Relaxed crystal structures

Na3Ca4(PO4)3(TeO3) (P63), relaxed in r2SCAN+rVV10:
{"group": "P6_3", "cell": {"a": 10.656, "c": 6.86}, "sites": [["Na", "6c", 0.1608, 0.3379, 0], ["Ca", "2a", 0, 0, 0.2724], ["Ca", "6c", 0.0574, 0.5405, 0.7254], ["P", "6c", 0.1667, 0.8203, 0.4889], ["Te", "2b", "1/3", "2/3", 0.1735], ["O", "6c", 0.0569, 0.6655, 0.4251], ["O", "6c", 0.0848, 0.9054, 0.528], ["O", "6c", 0.0968, 0.3772, 0.3313], ["O", "6c", 0.1605, 0.6153, 0.04], ["O", "6c", 0.1956, 0.4306, 0.6782]]}

Na2PO3 (C2/m), relaxed in r2SCAN+rVV10:
{"group": "C2/m", "cell": {"a": 5.589, "b": 9.035, "c": 6.508, "beta": 111.36}, "sites": [["Na", "4g", 0, 0.3377, 0], ["Na", "4h", 0, 0.2011, 0.5], ["P", "4i", 0.0705, 0, 0.1769], ["O", "4i", 0.8297, 0, 0.2392], ["O", "8j", 0.2257, 0.1435, 0.2478]]}

NaPN2 (I-42d), relaxed in r2SCAN+rVV10:
{"group": "I-42d", "cell": {"a": 4.952, "c": 6.947}, "sites": [["P", "4a", 0, 0, 0], ["Na", "4b", 0, 0, 0.5], ["N", "8d", 0.1277, 0.25, 0.125]]}

NaPO2F2 (C2/c), relaxed in r2SCAN+rVV10:
{"group": "I2/a", "cell": {"a": 6.006, "b": 9.219, "c": 6.482, "beta": 119.94}, "sites": [["Na", "4e", 0.25, 0.0781, 0.5], ["P", "4e", 0.75, 0.1154, 0], ["O", "8f", 0.6918, 0.0404, 0.7779], ["F", "8f", 0.5265, 0.2279, 0.9333]]}

NaB7PO2N7F2 (P-1), relaxed in r2SCAN+rVV10:
{"group": "P-1", "cell": {"a": 6.616, "b": 6.607, "c": 13.455, "alpha": 86.88, "beta": 79.85, "gamma": 120.04}, "sites": [["Na", "2i", 0.2503, 0.5002, -0.0007], ["P", "2i", 0.7062, 0.969, 0.0791], ["O", "2i", 0.6223, 0.7633, 0.0242], ["O", "2i", 0.8506, 0.2181, 0.0251], ["F", "2i", 0.4841, 0.9391, 0.1564], ["F", "2i", 0.8426, -0.0627, 0.1561], ["B", "2i", 0.2606, 0.2872, 0.3734], ["B", "2i", 0.4027, 0.7155, 0.3747], ["B", "2i", 0.5458, 0.144, 0.3741], ["B", "2i", 0.6892, 0.5732, 0.3737], ["B", "2i", 0.8313, 1.0009, 0.3746], ["B", "2i", 0.9747, 0.4301, 0.3739], ["B", "2i", 0.1171, 0.8582, 0.3746], ["N", "2i", 0.8789, 0.8105, 0.375], ["N", "2i", 0.7372, 0.3828, 0.3728], ["N", "2i", 0.5929, 0.9533, 0.3755], ["N", "2i", 0.4514, 0.5257, 0.373], ["N", "2i", 0.3082, 0.0968, 0.3736], ["N", "2i", 0.1646, 0.6676, 0.375], ["N", "2i", 1.0228, 0.2398, 0.3731]]}

NaB7N7(H2PO2) (P-1), relaxed in r2SCAN+rVV10:
{"group": "P-1", "cell": {"a": 6.624, "b": 6.613, "c": 11.323, "alpha": 80.3, "beta": 79.73, "gamma": 120.05}, "sites": [["Na", "2i", 0.248, 0.4979, 0.0038], ["P", "2i", 0.7289, 0.9799, 0.0357], ["O", "2i", 0.6569, 0.7917, -0.0346], ["O", "2i", 0.8866, 0.2504, -0.0355], ["H", "2i", 0.5116, 0.9316, 0.1176], ["H", "2i", 0.8453, 0.9321, 0.1194], ["B", "2i", 0.2845, 0.3303, 0.3439], ["B", "2i", 0.4249, 0.757, 0.3473], ["B", "2i", 0.5688, 0.1864, 0.3462], ["B", "2i", 0.7121, 0.6151, 0.3462], ["B", "2i", 0.8553, 0.0438, 0.3453], ["B", "2i", 0.9985, 0.4736, 0.3443], ["B", "2i", 0.1406, 0.901, 0.3455], ["N", "2i", 0.9017, 0.8525, 0.3473], ["N", "2i", 0.7596, 0.4248, 0.3455], ["N", "2i", 0.6164, 0.9956, 0.3467], ["N", "2i", 0.4743, 0.568, 0.3452], ["N", "2i", 0.3316, 0.1394, 0.3453], ["N", "2i", 0.1872, 0.7095, 0.3474], ["N", "2i", 0.0481, 0.2846, 0.3413]]}

Na2B14P2O5N14H2 (P-1), relaxed in r2SCAN+rVV10:
{"group": "P-1", "cell": {"a": 13.221, "b": 6.606, "c": 11.405, "alpha": 75.25, "beta": 86.1, "gamma": 120.01}, "sites": [["Na", "2i", 0.1317, 0.5276, -0.0548], ["Na", "2i", 0.3947, 0.5489, -0.0582], ["P", "2i", 0.1352, -0.0079, 0.0171], ["P", "2i", 0.3576, -0.0134, 0.0155], ["O", "2i", 0.2319, -0.0552, 0.0789], ["O", "2i", 0.1967, 0.2614, -0.0588], ["O", "2i", 0.0679, -0.2049, -0.0396], ["O", "2i", 0.3318, -0.1782, -0.0623], ["O", "2i", 0.4492, 0.2596, -0.0398], ["H", "2i", 0.0592, -0.057, 0.1262], ["H", "2i", 0.3851, -0.11, 0.1239], ["B", "2i", 0.1298, 0.3403, 0.347], ["B", "2i", 0.2006, 0.7673, 0.349], ["B", "2i", 0.2729, 0.198, 0.3462], ["B", "2i", 0.344, 0.6255, 0.3473], ["B", "2i", 0.4158, 0.0553, 0.3452], ["B", "2i", 0.488, 0.4867, 0.3427], ["B", "2i", 0.0577, 0.9098, 0.3496], ["B", "2i", 0.6302, 0.3408, 0.3473], ["B", "2i", 0.7009, 0.768, 0.3481], ["B", "2i", 0.7722, 0.1962, 0.3479], ["B", "2i", 0.8436, 0.6258, 0.3479], ["B", "2i", 0.9155, 0.0548, 0.3462], ["B", "2i", 0.987, 0.4829, 0.3476], ["B", "2i", 0.5589, 0.9126, 0.3455], ["N", "2i", 0.4395, 0.8644, 0.3464], ["N", "2i", 0.3683, 0.4367, 0.345], ["N", "2i", 0.2966, 1.0069, 0.3468], ["N", "2i", 0.2247, 0.5772, 0.3485], ["N", "2i", 0.1537, 0.15, 0.3465], ["N", "2i", 0.081, 0.7178, 0.3521], ["N", "2i", 0.0111, 0.2937, 0.3454], ["N", "2i", 0.9389, 0.863, 0.3486], ["N", "2i", 0.8685, 0.4376, 0.3439], ["N", "2i", 0.7962, 1.0065, 0.3478], ["N", "2i", 0.724, 0.5757, 0.3513], ["N", "2i", 0.6534, 0.1492, 0.3484], ["N", "2i", 0.5824, 0.7217, 0.3462], ["N", "2i", 0.5125, 0.2974, 0.3398]]}

NaB5N5(PF6) (P1), relaxed in r2SCAN+rVV10:
{"group": "P1", "cell": {"a": 4.998, "b": 10.853, "c": 8.024, "alpha": 102.98, "beta": 98.9, "gamma": 83.45}, "sites": [["Na", "1a", 0.3979, 0.1941, 0.0056], ["Na", "1a", 0.8896, 0.7043, 0.0357], ["P", "1a", -0.0627, -0.0016, 0.0061], ["P", "1a", 0.3918, 0.4931, -0.0054], ["F", "1a", 0.0876, 0.1186, 0.1283], ["F", "1a", 0.6932, 0.0302, 0.124], ["F", "1a", 0.0957, 0.9047, 0.1268], ["F", "1a", 0.7874, 0.8785, 0.886], ["F", "1a", 0.1787, 0.9729, 0.8892], ["F", "1a", 0.7716, 0.0923, 0.8859], ["F", "1a", 0.542, 0.6163, 0.1108], ["F", "1a", 0.1549, 0.5259, 0.1186], ["F", "1a", 0.5606, 0.4032, 0.1171], ["F", "1a", 0.2403, 0.3709, 0.8822], ["F", "1a", 0.6247, 0.4661, 0.8727], ["F", "1a", 0.2148, 0.5838, 0.8743], ["B", "1a", 0.1038, 0.0318, 0.5113], ["B", "1a", 0.6037, 0.0317, 0.5101], ["B", "1a", 0.3027, 0.2315, 0.5077], ["B", "1a", 0.8035, 0.2317, 0.5091], ["B", "1a", 0.5008, 0.4294, 0.4954], ["B", "1a", 0.0001, 0.4291, 0.4937], ["B", "1a", 0.6997, 0.6288, 0.4922], ["B", "1a", 0.2, 0.6286, 0.4924], ["B", "1a", 0.901, 0.8303, 0.4994], ["B", "1a", 0.4016, 0.8303, 0.4997], ["N", "1a", 0.0714, 0.1661, 0.5163], ["N", "1a", 0.5702, 0.1655, 0.5117], ["N", "1a", 0.267, 0.3625, 0.4941], ["N", "1a", 0.7678, 0.363, 0.4975], ["N", "1a", 0.467, 0.5627, 0.4948], ["N", "1a", 0.9658, 0.5621, 0.4905], ["N", "1a", 0.6669, 0.7628, 0.4945], ["N", "1a", 0.1665, 0.7626, 0.493], ["N", "1a", 0.8693, 0.9645, 0.5061], ["N", "1a", 0.3702, 0.9651, 0.5098]]}

Na2B14P2O4N15H3 (P-1), relaxed in r2SCAN+rVV10:
{"group": "P-1", "cell": {"a": 13.225, "b": 6.606, "c": 11.521, "alpha": 87.15, "beta": 75.13, "gamma": 120.03}, "sites": [["Na", "2i", 0.1352, 0.514, -0.0509], ["Na", "2i", 0.3993, 0.5327, -0.0618], ["P", "2i", 0.1318, -0.003, 0.0113], ["P", "2i", 0.3599, -0.0068, 0.012], ["N", "2i", 0.2233, -0.0319, 0.0813], ["H", "2i", 0.2311, 0.0581, 0.151], ["O", "2i", 0.1983, 0.248, -0.0635], ["O", "2i", 0.076, -0.2124, -0.0482], ["O", "2i", 0.3384, -0.1874, -0.0681], ["O", "2i", 0.4598, 0.2532, -0.0407], ["H", "2i", 0.0392, -0.0283, 0.1155], ["H", "2i", 0.3809, -0.081, 0.1154], ["B", "2i", 0.0732, 0.3727, 0.3496], ["B", "2i", 0.1432, 0.7986, 0.3534], ["B", "2i", 0.2159, 0.23, 0.351], ["B", "2i", 0.2874, 0.6581, 0.3508], ["B", "2i", 0.3596, 0.087, 0.3488], ["B", "2i", 0.4318, 0.5178, 0.3466], ["B", "2i", 0.0011, 0.943, 0.351], ["B", "2i", 0.5738, 0.3728, 0.35], ["B", "2i", 0.645, 0.8015, 0.3491], ["B", "2i", 0.7164, 0.2296, 0.3482], ["B", "2i", 0.788, 0.6595, 0.3475], ["B", "2i", 0.8599, 0.088, 0.3464], ["B", "2i", 0.931, 0.5159, 0.3482], ["B", "2i", 0.5025, 0.9446, 0.349], ["N", "2i", 0.3828, 0.8963, 0.3504], ["N", "2i", 0.3116, 0.4682, 0.3492], ["N", "2i", 0.2398, 0.0389, 0.3503], ["N", "2i", 0.1678, 0.6095, 0.3524], ["N", "2i", 0.0973, 0.1822, 0.3492], ["N", "2i", 0.0242, 0.7517, 0.3538], ["N", "2i", -0.0448, 0.3262, 0.3471], ["N", "2i", 0.8831, 0.8967, 0.3489], ["N", "2i", 0.8134, 0.4703, 0.3436], ["N", "2i", 0.7403, 0.0398, 0.3486], ["N", "2i", 0.6678, 0.6099, 0.3517], ["N", "2i", 0.5967, 0.1817, 0.3515], ["N", "2i", 0.5261, 0.7541, 0.3489], ["N", "2i", 0.4565, 0.3277, 0.3435]]}

NaP4N7 (C2/c), relaxed in r2SCAN+rVV10:
{"group": "C2/c", "cell": {"a": 12.281, "b": 8.493, "c": 5.135, "beta": 102.77}, "sites": [["Na", "4e", 0, 0.7904, 0.25], ["P", "8f", 0.1712, 0.0772, 0.3007], ["P", "8f", 0.1225, 0.4194, 0.2854], ["N", "4e", 0, 0.4818, 0.25], ["N", "8f", 0.1293, 0.0505, 0.5704], ["N", "8f", 0.1413, 0.2493, 0.1841], ["N", "8f", 0.1851, 0.4506, 0.608]]}
